Relaxed structures: I4/mmm Bi2O2Te(101) on P63/mmc WSe2(0001)

3 cells of Bi2O2Te(101) on 8 of WSe2(0001), with [13-1] along [5-4-10]; the film is strained by −0.8% and −4.3% in the plane and +2.6% along its normal. The learned potential PET-MAD placed the film on the substrate, for up to three pairs of terminations. DFT then relaxed up to 6 Å on each side of the interface, with the rest of the substrate held and the rest of the film rigid, and the same atoms of each slab alone.

The interface (36 Bi, 36 O, 64 Se, 18 Te and 32 W atoms), relaxed in r2SCAN+rVV10:
186
Lattice="-1.6497 8.5719 0 -8.2483 -2.8573 0 0 0 61.44" pbc="T T F"
Se -6.592 -1.912 6.797
Se -8.242 0.946 6.797
Se -4.942 0.946 6.797
Se -1.643 0.946 6.797
Se -6.592 3.803 6.797
Se -3.293 3.803 6.797
Se -4.942 6.66 6.797
Se -1.643 6.66 6.797
W -8.245 -0.959 8.46
W -4.945 -0.959 8.46
W -6.595 1.898 8.46
W -3.296 1.898 8.46
W -8.245 4.755 8.46
W -4.945 4.755 8.46
W -1.646 4.755 8.46
W -3.296 7.613 8.46
Se -6.595 -1.912 10.121
Se -8.245 0.945 10.121
Se -4.945 0.945 10.121
Se -1.646 0.945 10.121
Se -6.595 3.802 10.121
Se -3.296 3.803 10.121
Se -4.945 6.66 10.121
Se -1.646 6.66 10.121
Se -8.248 -0.952 13.437
Se -4.949 -0.952 13.437
Se -6.599 1.905 13.437
Se -3.299 1.905 13.437
Se -8.248 4.762 13.437
Se -4.949 4.762 13.437
Se -1.65 4.762 13.437
Se -3.299 7.619 13.437
W -6.599 -1.905 15.103
W -8.248 0.952 15.103
W -4.949 0.952 15.103
W -1.65 0.952 15.103
W -6.599 3.81 15.103
W -3.299 3.81 15.103
W -4.949 6.667 15.103
W -1.65 6.667 15.103
Se -8.248 -0.952 16.769
Se -4.949 -0.952 16.769
Se -6.599 1.905 16.769
Se -3.299 1.905 16.769
Se -8.248 4.762 16.769
Se -4.949 4.762 16.769
Se -1.65 4.762 16.769
Se -3.299 7.619 16.769
Se -6.599 -1.905 19.978
Se -8.248 0.952 19.978
Se -4.949 0.952 19.978
Se -1.65 0.952 19.978
Se -6.599 3.81 19.978
Se -3.299 3.81 19.978
Se -4.949 6.667 19.978
Se -1.65 6.667 19.978
W -8.248 -0.952 21.645
W -4.949 -0.952 21.645
W -6.599 1.905 21.645
W -3.299 1.905 21.645
W -8.248 4.762 21.645
W -4.949 4.762 21.645
W -1.65 4.762 21.645
W -3.299 7.619 21.645
Se -6.599 -1.905 23.311
Se -8.248 0.952 23.311
Se -4.949 0.952 23.311
Se -1.65 0.952 23.311
Se -6.599 3.81 23.311
Se -3.299 3.81 23.311
Se -4.949 6.667 23.311
Se -1.65 6.667 23.311
Se -8.273 -0.907 26.573
Se -4.97 -0.911 26.572
Se -6.622 1.946 26.569
Se -3.33 1.944 26.579
Se -8.28 4.798 26.574
Se -4.978 4.805 26.581
Se -1.684 4.804 26.568
Se -3.332 7.658 26.57
W -6.613 -1.863 28.234
W -8.278 1.013 28.235
W -4.985 0.989 28.246
W -1.677 0.984 28.236
W -6.629 3.842 28.241
W -3.323 3.852 28.243
W -4.977 6.716 28.25
W -1.694 6.704 28.24
Se -8.266 -0.898 29.87
Se -4.976 -0.912 29.922
Se -6.629 1.946 29.918
Se -3.322 1.937 29.901
Se -8.291 4.799 29.893
Se -4.982 4.801 29.904
Se -1.679 4.808 29.918
Se -3.327 7.662 29.924
Bi -0.479 1.448 33.089
Bi -3.743 3.423 33.056
Bi -7.032 5.326 33.059
O -6.465 -1.253 33.296
O -1.478 3.488 33.302
O -4.767 5.438 33.316
Te -1.554 7.145 34.042
Te -3.257 0.498 34.057
Te -6.505 2.439 34.063
O -3.397 3.998 35.133
O -6.702 5.916 35.136
O -8.367 -0.784 35.15
Bi -6.09 -0.637 35.377
Bi -1.132 4.115 35.38
Bi -4.424 6.042 35.393
Bi -0.977 0.581 36.768
Bi -4.277 2.489 36.753
Bi -7.572 4.394 36.754
O -6.948 -2.134 37.094
O -1.996 2.626 37.094
O -5.293 4.539 37.09
Te -3.816 -0.513 38.064
Te -7.107 1.398 38.063
Te -2.157 6.15 38.063
O -0.685 1.094 38.981
O -3.984 2.999 38.981
O -7.284 4.904 38.981
Bi -6.67 -1.671 39.371
Bi -1.721 3.091 39.371
Bi -5.02 4.996 39.371
Bi -1.557 -0.386 40.576
Bi -4.856 1.519 40.576
Bi -8.156 3.423 40.576
O -2.588 1.611 40.968
O -5.887 3.516 40.968
O -9.187 5.42 40.968
Te -7.701 0.365 41.922
Te -2.752 5.127 41.922
Te -6.052 7.032 41.922
O -1.275 0.071 42.879
O -4.575 1.976 42.879
O -7.874 3.881 42.879
Bi -2.311 2.069 43.269
Bi -5.61 3.974 43.269
Bi -8.91 5.879 43.269
Bi -5.447 0.496 44.474
Bi -8.746 2.401 44.474
Bi -3.797 7.163 44.474
O -3.178 0.588 44.866
O -6.478 2.493 44.866
O -1.529 7.255 44.866
Te -8.292 -0.658 45.82
Te -3.343 4.104 45.82
Te -6.642 6.009 45.82
O -5.165 0.954 46.777
O -8.464 2.858 46.777
O -3.515 7.621 46.777
Bi -2.901 1.046 47.167
Bi -6.201 2.951 47.167
Bi -9.5 4.856 47.167
Bi -6.037 -0.526 48.372
Bi -1.088 4.236 48.372
Bi -4.388 6.141 48.372
O -3.769 -0.434 48.764
O -7.068 1.471 48.764
O -2.119 6.233 48.764
Te -0.634 1.177 49.718
Te -3.933 3.082 49.718
Te -7.232 4.987 49.718
O -5.751 -0.062 50.661
O -9.05 1.843 50.661
O -4.101 6.605 50.661
Bi -3.473 0.081 51.005
Bi -6.773 1.986 51.005
Bi -1.824 6.748 51.005
Bi -6.618 -1.554 52.326
Bi -1.669 3.209 52.326
Bi -4.968 5.114 52.326
O -4.348 -1.436 52.602
O -7.647 0.469 52.602
O -2.699 5.231 52.602
Te -1.228 0.143 53.69
Te -4.528 2.048 53.69
Te -7.827 3.953 53.69
O -6.263 -0.941 54.426
O -1.314 3.821 54.426
O -4.613 5.726 54.426
Bi -4.013 -0.841 54.678
Bi -7.313 1.064 54.678
Bi -2.364 5.826 54.678

The strained slab of I4/mmm Bi2O2Te(101) alone (36 Bi, 36 O and 18 Te atoms), relaxed in r2SCAN+rVV10:
90
Lattice="-1.6497 8.5719 0 -8.2483 -2.8573 0 0 0 35.84" pbc="T T F"
Bi -0.451 1.498 7.103
Bi -3.751 3.403 7.103
Bi -7.05 5.308 7.103
O -6.439 -1.254 7.346
O -1.49 3.508 7.346
O -4.79 5.413 7.346
Te -3.209 0.531 8.117
Te -6.509 2.436 8.117
Te -1.56 7.198 8.117
O -8.356 -0.766 9.161
O -3.407 3.996 9.161
O -6.707 5.901 9.161
Bi -6.089 -0.646 9.433
Bi -1.14 4.116 9.433
Bi -4.439 6.021 9.433
Bi -0.982 0.573 10.804
Bi -4.282 2.478 10.804
Bi -7.581 4.383 10.804
O -6.943 -2.127 11.122
O -1.994 2.635 11.122
O -5.293 4.539 11.122
Te -3.809 -0.509 12.091
Te -7.108 1.396 12.091
Te -2.159 6.158 12.091
O -0.683 1.097 13.02
O -3.982 3.002 13.02
O -7.282 4.906 13.02
Bi -6.668 -1.668 13.41
Bi -1.718 3.094 13.41
Bi -5.018 4.999 13.41
Bi -1.555 -0.384 14.615
Bi -4.854 1.521 14.615
Bi -8.154 3.426 14.615
O -2.586 1.614 15.007
O -5.885 3.518 15.007
O -9.184 5.423 15.007
Te -7.699 0.367 15.961
Te -2.75 5.13 15.961
Te -6.05 7.034 15.961
O -1.273 0.074 16.918
O -4.572 1.979 16.918
O -7.872 3.884 16.918
Bi -2.309 2.072 17.308
Bi -5.608 3.977 17.308
Bi -8.908 5.881 17.308
Bi -5.445 0.499 18.512
Bi -8.744 2.404 18.512
Bi -3.795 7.166 18.512
O -3.176 0.591 18.904
O -6.476 2.496 18.904
O -1.527 7.258 18.904
Te -8.29 -0.655 19.859
Te -3.341 4.107 19.859
Te -6.64 6.012 19.859
O -5.163 0.956 20.816
O -8.462 2.861 20.816
O -3.513 7.623 20.816
Bi -2.899 1.049 21.206
Bi -6.199 2.954 21.206
Bi -9.498 4.859 21.206
Bi -6.035 -0.524 22.41
Bi -1.086 4.239 22.41
Bi -4.385 6.143 22.41
O -3.767 -0.432 22.802
O -7.066 1.473 22.802
O -2.117 6.236 22.802
Te -0.632 1.18 23.757
Te -3.931 3.085 23.757
Te -7.23 4.989 23.757
O -5.748 -0.059 24.7
O -9.048 1.845 24.7
O -4.099 6.608 24.7
Bi -3.471 0.084 25.044
Bi -6.77 1.989 25.044
Bi -1.821 6.751 25.044
Bi -6.616 -1.551 26.365
Bi -1.667 3.211 26.365
Bi -4.966 5.116 26.365
O -4.346 -1.433 26.641
O -7.645 0.472 26.641
O -2.696 5.234 26.641
Te -1.226 0.146 27.728
Te -4.525 2.051 27.728
Te -7.825 3.956 27.728
O -6.261 -0.938 28.465
O -1.312 3.824 28.465
O -4.611 5.729 28.465
Bi -4.011 -0.839 28.716
Bi -7.311 1.066 28.716
Bi -2.362 5.828 28.716
